Relaxed structures from a DFT study of the etch step *HfBr3 + HBr(g) → *HfBr3-Br + H (on 1 O) (HBr splitting its H-Br bond; once the site has reacted with 3 HBr) on bare amorphous HfO2

They can include metastable forms and reference structures, such as a clean host or a free molecule. Learned potentials proposed many of the starting structures, and made any amorphous part.

A slab (Br3H9Hf28O59), relaxed in r2SCAN+rVV10 with the first 49 atoms held:
99
Lattice="11.0452 0 0 -0.3012 10.8186 0 0 0 30" pbc="T T F"
H 3.936 6.808 6
O 4.147 7.473 6.655
H 0.503 1.544 7.021
H 2.618 3.776 7.005
O 1.034 0.885 7.479
O 1.971 3.436 7.627
H 6.892 8.544 7.691
O 1.544 9.102 7.87
O 9.528 8.735 8.066
Hf 3.057 7.979 8.209
H 4.377 10.627 8.22
O 2.018 6.307 8.3
O 4.565 9.685 8.312
O 6.901 8.257 8.61
Hf -0.088 9.996 8.559
O 10.165 4.413 8.75
Hf 2.333 1.742 8.914
O 4.261 1.958 8.916
Hf 1.026 4.792 8.981
H 6.879 6.044 8.958
O 9.872 0.572 9.287
O 6.962 5.309 9.578
O 7.571 2.533 9.751
Hf 8.725 8.243 9.782
O 1.72 0.124 9.932
Hf 5.617 9.168 10.042
O 1.548 3.061 10.13
Hf 8.717 4.309 10.109
O 3.958 7.954 10.117
Hf 5.618 2.347 10.356
O 9.403 6.454 10.389
O 10.53 9.066 10.431
O 5.564 0.263 10.567
Hf 8.797 1.012 10.78
O 7.66 9.826 10.836
O 0.983 5.385 10.872
O 5.046 4.194 10.951
O 6.887 7.56 10.973
O 9.74 2.813 11.216
Hf 6.206 5.764 11.69
O 1.466 8.172 11.661
Hf 0.733 10.249 11.7
Hf -0.152 6.857 11.828
Hf 0.517 3.438 11.92
O 7.726 4.499 11.956
O 4.279 2.079 12.061
O 6.846 1.814 12.203
Hf 3.387 7.977 12.179
O 5.192 9.052 12.168
O 9.964 0.174 12.263
O 1.041 1.467 12.383
O 4.153 6.145 12.352
Hf 5.218 0.313 12.646
O 10.31 5.035 12.586
O 2.843 10.192 12.553
Hf 3.991 3.969 12.733
O 9.41 8.142 12.733
Hf 7.379 8.7 12.749
O 2.014 4.15 13.171
O 6.838 6.851 13.406
Hf 7.445 3.15 13.64
O 5.732 4.45 13.646
O 6.681 10.432 13.61
O 0.49 9.881 13.721
O 0.323 6.892 13.911
Hf 10.705 1.005 13.981
O 10.948 3.081 14.042
O 8.736 1.633 14.382
O 3.029 8.234 14.387
O 4.448 0.443 14.498
O 3.746 3.099 14.639
O 8.444 4.718 14.608
Hf 10.392 5.18 14.58
Hf 10.215 8.483 14.675
Hf 2.359 10.215 14.656
O 8.091 8.681 14.828
Hf 1.818 3.123 14.949
O 1.511 1.182 15.097
O 6.273 2.503 15.165
Hf 7.54 6.515 15.268
Hf 7.738 10.742 15.28
O 9.753 10.442 15.433
O 9.537 6.766 15.669
Hf 5.069 4.202 15.886
O 3.506 5.559 15.905
O 0.645 4.365 16.042
O 1.138 8.804 15.987
Br 5.536 8.198 16.125
Hf 5.144 1.168 16.29
Hf 2.965 7.366 16.269
O 6.542 5.354 16.443
O 3.192 10.667 16.614
O 6.842 0.314 16.754
H 0.839 4.983 16.822
H 0.881 9.082 16.878
O 4.623 2.821 17.211
H 3.064 10.189 17.459
Br 1.04 6.471 17.992
Br 3.502 8.453 18.675

A slab (Br4H10Hf28O59), relaxed in r2SCAN+rVV10 with the first 49 atoms held:
101
Lattice="11.0452 0 0 -0.3012 10.8186 0 0 0 30" pbc="T T F"
H 3.936 6.808 6
O 4.147 7.473 6.655
H 0.503 1.544 7.021
H 2.618 3.776 7.005
O 1.034 0.885 7.479
O 1.971 3.436 7.627
H 6.892 8.544 7.691
O 1.544 9.102 7.87
O 9.528 8.735 8.066
Hf 3.057 7.979 8.209
H 4.377 10.627 8.22
O 2.018 6.307 8.3
O 4.565 9.685 8.312
O 6.901 8.257 8.61
Hf -0.088 9.996 8.559
O 10.165 4.413 8.75
Hf 2.333 1.742 8.914
O 4.261 1.958 8.916
Hf 1.026 4.792 8.981
H 6.879 6.044 8.958
O 9.872 0.572 9.287
O 6.962 5.309 9.578
O 7.571 2.533 9.751
Hf 8.725 8.243 9.782
O 1.72 0.124 9.932
Hf 5.617 9.168 10.042
O 1.548 3.061 10.13
Hf 8.717 4.309 10.109
O 3.958 7.954 10.117
Hf 5.618 2.347 10.356
O 9.403 6.454 10.389
O 10.53 9.066 10.431
O 5.564 0.263 10.567
Hf 8.797 1.012 10.78
O 7.66 9.826 10.836
O 0.983 5.385 10.872
O 5.046 4.194 10.951
O 6.887 7.56 10.973
O 9.74 2.813 11.216
Hf 6.206 5.764 11.69
O 1.466 8.172 11.661
Hf 0.733 10.249 11.7
Hf -0.152 6.857 11.828
Hf 0.517 3.438 11.92
O 7.726 4.499 11.956
O 4.279 2.079 12.061
O 6.846 1.814 12.203
Hf 3.387 7.977 12.179
O 5.192 9.052 12.168
O 9.958 0.172 12.266
O 1.037 1.464 12.383
O 4.15 6.144 12.35
O 2.839 10.189 12.548
Hf 5.221 0.314 12.641
O 10.316 5.036 12.586
Hf 3.999 3.971 12.744
O 9.404 8.136 12.737
Hf 7.376 8.701 12.751
O 2.018 4.14 13.173
O 6.814 6.862 13.414
Hf 7.432 3.155 13.65
O 5.737 4.452 13.646
O 6.674 10.428 13.619
O 0.486 9.877 13.718
O 0.327 6.895 13.909
Hf 10.701 1.006 13.979
O 10.949 3.08 14.043
O 8.732 1.632 14.387
O 3.052 8.238 14.392
O 4.443 0.44 14.487
O 8.458 4.718 14.592
Hf 10.404 5.179 14.579
Hf 2.352 10.218 14.646
O 3.753 3.111 14.661
Hf 10.212 8.479 14.676
O 8.082 8.676 14.834
Hf 1.822 3.117 14.95
O 1.509 1.177 15.094
O 6.266 2.517 15.188
Hf 7.544 6.499 15.259
Hf 7.746 10.737 15.282
O 9.759 10.437 15.433
O 9.54 6.761 15.668
O 3.501 5.58 15.857
Hf 5.043 4.197 15.96
O 0.654 4.36 16.045
O 1.142 8.799 15.98
Hf 5.153 1.146 16.275
Hf 2.986 7.381 16.26
Br 5.551 8.157 16.271
O 6.574 5.311 16.415
O 3.191 10.654 16.589
O 6.851 0.296 16.754
H 0.861 4.98 16.82
H 0.884 9.072 16.872
O 4.595 2.755 17.227
H 2.997 10.252 17.458
Br 1.08 6.474 17.987
Br 3.408 8.586 18.749
Br 4.637 5.103 19.229
H 4.303 6.506 19.314

A slab (Br4H10Hf28O59), relaxed in r2SCAN+rVV10 with the first 49 atoms held:
101
Lattice="11.0452 0 0 -0.3012 10.8186 0 0 0 30" pbc="T T F"
H 3.936 6.808 6
O 4.147 7.473 6.655
H 0.503 1.544 7.021
H 2.618 3.776 7.005
O 1.034 0.885 7.479
O 1.971 3.436 7.627
H 6.892 8.544 7.691
O 1.544 9.102 7.87
O 9.528 8.735 8.066
Hf 3.057 7.979 8.209
H 4.377 10.627 8.22
O 2.018 6.307 8.3
O 4.565 9.685 8.312
O 6.901 8.257 8.61
Hf -0.088 9.996 8.559
O 10.165 4.413 8.75
Hf 2.333 1.742 8.914
O 4.261 1.958 8.916
Hf 1.026 4.792 8.981
H 6.879 6.044 8.958
O 9.872 0.572 9.287
O 6.962 5.309 9.578
O 7.571 2.533 9.751
Hf 8.725 8.243 9.782
O 1.72 0.124 9.932
Hf 5.617 9.168 10.042
O 1.548 3.061 10.13
Hf 8.717 4.309 10.109
O 3.958 7.954 10.117
Hf 5.618 2.347 10.356
O 9.403 6.454 10.389
O 10.53 9.066 10.431
O 5.564 0.263 10.567
Hf 8.797 1.012 10.78
O 7.66 9.826 10.836
O 0.983 5.385 10.872
O 5.046 4.194 10.951
O 6.887 7.56 10.973
O 9.74 2.813 11.216
Hf 6.206 5.764 11.69
O 1.466 8.172 11.661
Hf 0.733 10.249 11.7
Hf -0.152 6.857 11.828
Hf 0.517 3.438 11.92
O 7.726 4.499 11.956
O 4.279 2.079 12.061
O 6.846 1.814 12.203
Hf 3.387 7.977 12.179
O 5.192 9.052 12.168
O 9.96 0.17 12.264
O 4.149 6.145 12.349
O 1.037 1.464 12.384
O 2.838 10.187 12.547
Hf 5.223 0.314 12.641
O 10.313 5.035 12.583
Hf 3.996 3.972 12.739
O 9.403 8.135 12.738
Hf 7.376 8.698 12.753
O 2.014 4.143 13.17
O 6.811 6.863 13.42
Hf 7.434 3.155 13.648
O 5.735 4.453 13.643
O 6.675 10.426 13.62
O 0.488 9.873 13.722
O 0.325 6.894 13.907
Hf 10.699 1.004 13.98
O 10.945 3.081 14.041
O 8.731 1.632 14.387
O 3.066 8.244 14.406
O 4.443 0.446 14.481
O 8.454 4.721 14.594
Hf 10.401 5.179 14.575
Hf 2.355 10.217 14.647
O 3.748 3.118 14.653
Hf 10.213 8.479 14.679
O 8.083 8.674 14.837
Hf 1.818 3.115 14.946
O 1.502 1.178 15.09
O 6.265 2.516 15.178
Hf 7.545 6.504 15.268
Hf 7.742 10.737 15.284
O 9.757 10.436 15.433
O 9.545 6.76 15.677
Hf 5.05 4.202 15.941
O 3.52 5.592 15.89
O 0.658 4.372 16.035
O 1.139 8.766 15.996
Hf 5.144 1.155 16.274
Hf 3.005 7.399 16.283
Br 5.566 8.166 16.306
O 6.577 5.314 16.429
O 3.171 10.689 16.576
O 6.846 0.308 16.753
H 0.868 4.967 16.829
H 0.897 9.056 16.889
O 4.587 2.774 17.209
H 2.994 10.258 17.442
Br 1.147 6.378 18.072
Br 3.323 8.655 18.71
Br 4.732 5.272 19.34
H 3.347 5.631 19.294

A slab (Br4H10Hf28O59), relaxed in r2SCAN+rVV10 with the first 49 atoms held:
101
Lattice="11.0452 0 0 -0.3012 10.8186 0 0 0 30" pbc="T T F"
H 3.936 6.808 6
O 4.147 7.473 6.655
H 0.503 1.544 7.021
H 2.618 3.776 7.005
O 1.034 0.885 7.479
O 1.971 3.436 7.627
H 6.892 8.544 7.691
O 1.544 9.102 7.87
O 9.528 8.735 8.066
Hf 3.057 7.979 8.209
H 4.377 10.627 8.22
O 2.018 6.307 8.3
O 4.565 9.685 8.312
O 6.901 8.257 8.61
Hf -0.088 9.996 8.559
O 10.165 4.413 8.75
Hf 2.333 1.742 8.914
O 4.261 1.958 8.916
Hf 1.026 4.792 8.981
H 6.879 6.044 8.958
O 9.872 0.572 9.287
O 6.962 5.309 9.578
O 7.571 2.533 9.751
Hf 8.725 8.243 9.782
O 1.72 0.124 9.932
Hf 5.617 9.168 10.042
O 1.548 3.061 10.13
Hf 8.717 4.309 10.109
O 3.958 7.954 10.117
Hf 5.618 2.347 10.356
O 9.403 6.454 10.389
O 10.53 9.066 10.431
O 5.564 0.263 10.567
Hf 8.797 1.012 10.78
O 7.66 9.826 10.836
O 0.983 5.385 10.872
O 5.046 4.194 10.951
O 6.887 7.56 10.973
O 9.74 2.813 11.216
Hf 6.206 5.764 11.69
O 1.466 8.172 11.661
Hf 0.733 10.249 11.7
Hf -0.152 6.857 11.828
Hf 0.517 3.438 11.92
O 7.726 4.499 11.956
O 4.279 2.079 12.061
O 6.846 1.814 12.203
Hf 3.387 7.977 12.179
O 5.192 9.052 12.168
O 10.011 0.211 12.226
O 1.067 1.497 12.383
O 4.174 6.153 12.381
O 10.284 5.014 12.607
Hf 5.117 0.321 12.734
Hf 3.965 3.959 12.692
O 9.351 8.156 12.71
Hf 7.366 8.728 12.746
O 2.841 10.087 12.69
O 2.021 4.193 13.19
O 6.752 6.873 13.443
Hf 7.523 3.167 13.537
O 6.653 10.476 13.544
O 5.736 4.292 13.61
O 0.436 9.914 13.727
O 0.239 6.92 13.887
Hf 10.762 1.064 13.989
O 8.869 1.808 14.241
O 0.024 3.153 14.186
O 3.794 2.822 14.376
O 3.634 8.015 14.534
Hf 10.35 5.229 14.612
H 4.298 8.73 14.641
O 4.498 0.101 14.71
O 8.335 4.813 14.726
Hf 10.102 8.564 14.699
O 7.916 8.682 14.835
Hf 2.188 10.246 14.926
O 6.512 2.217 15.077
Hf 1.972 3.254 15.051
Hf 7.877 0.237 15.197
O 1.561 1.219 15.168
Hf 7.457 6.631 15.289
O 9.563 10.534 15.322
Hf 5.18 3.574 15.708
O 3.308 4.893 15.689
O 9.477 6.835 15.7
O 5.748 5.626 15.896
O 0.822 8.855 15.87
O 0.681 4.622 16.102
Hf 4.016 6.63 16.099
O 6.751 0.085 16.732
H 1.059 5.25 16.741
Hf 4.798 0.48 16.786
O 4.089 2.303 16.795
H 1.066 8.581 16.762
O 2.98 10.077 16.753
Br 5.942 8.047 17.327
Br 6.636 3.639 18.135
Br 2.47 6.838 18.109
H 5.883 2.208 18.918
Br 5.141 0.863 19.508

A slab (Br4H10Hf28O59), relaxed in r2SCAN+rVV10 with the first 49 atoms held:
101
Lattice="11.0452 0 0 -0.3012 10.8186 0 0 0 30" pbc="T T F"
H 3.936 6.808 6
O 4.147 7.473 6.655
H 0.503 1.544 7.021
H 2.618 3.776 7.005
O 1.034 0.885 7.479
O 1.971 3.436 7.627
H 6.892 8.544 7.691
O 1.544 9.102 7.87
O 9.528 8.735 8.066
Hf 3.057 7.979 8.209
H 4.377 10.627 8.22
O 2.018 6.307 8.3
O 4.565 9.685 8.312
O 6.901 8.257 8.61
Hf -0.088 9.996 8.559
O 10.165 4.413 8.75
Hf 2.333 1.742 8.914
O 4.261 1.958 8.916
Hf 1.026 4.792 8.981
H 6.879 6.044 8.958
O 9.872 0.572 9.287
O 6.962 5.309 9.578
O 7.571 2.533 9.751
Hf 8.725 8.243 9.782
O 1.72 0.124 9.932
Hf 5.617 9.168 10.042
O 1.548 3.061 10.13
Hf 8.717 4.309 10.109
O 3.958 7.954 10.117
Hf 5.618 2.347 10.356
O 9.403 6.454 10.389
O 10.53 9.066 10.431
O 5.564 0.263 10.567
Hf 8.797 1.012 10.78
O 7.66 9.826 10.836
O 0.983 5.385 10.872
O 5.046 4.194 10.951
O 6.887 7.56 10.973
O 9.74 2.813 11.216
Hf 6.206 5.764 11.69
O 1.466 8.172 11.661
Hf 0.733 10.249 11.7
Hf -0.152 6.857 11.828
Hf 0.517 3.438 11.92
O 7.726 4.499 11.956
O 4.279 2.079 12.061
O 6.846 1.814 12.203
Hf 3.387 7.977 12.179
O 5.192 9.052 12.168
O 10.042 0.218 12.211
O 1.073 1.527 12.389
O 4.21 6.137 12.395
O 10.293 5.014 12.613
O 2.843 10.2 12.595
Hf 5.134 0.301 12.687
Hf 3.992 3.949 12.72
O 9.354 8.153 12.702
Hf 7.343 8.658 12.784
O 2.048 4.187 13.25
Hf 7.562 3.143 13.533
O 6.828 6.781 13.462
O 6.651 10.446 13.544
O 5.746 4.188 13.693
O 0.434 9.919 13.714
O 0.261 6.928 13.894
Hf 10.796 1.071 13.989
O 8.897 1.766 14.2
O 0.018 3.161 14.228
H 1.825 7.526 14.247
O 2.631 8.093 14.152
O 3.763 2.801 14.471
Hf 10.346 5.211 14.61
O 4.43 0.087 14.694
Hf 10.056 8.55 14.688
O 8.37 4.716 14.767
O 7.939 8.689 14.845
Hf 2.17 10.083 14.796
O 6.593 2.001 15.091
Hf 1.938 3.241 15.105
Hf 7.948 0.152 15.173
O 1.585 1.213 15.169
O 9.615 10.532 15.312
Hf 7.444 6.521 15.431
O 9.469 6.803 15.636
Hf 5.22 3.343 15.716
Br 5.011 7.947 15.786
O 0.722 8.909 15.92
O 0.743 4.713 16.076
O 6.048 5.124 16.27
O 3.466 4.522 16.365
Hf 5.03 0.233 16.578
H 1.139 5.342 16.702
H 0.994 8.335 16.651
O 6.604 10.653 16.795
O 2.944 10.084 16.864
O 4.705 2.03 17.11
Hf 4.49 5.852 17.365
H 2.662 9.359 17.444
Br 7.322 7.122 18.075
Br 2.305 7.13 18.192
Br 4.823 4.663 19.518
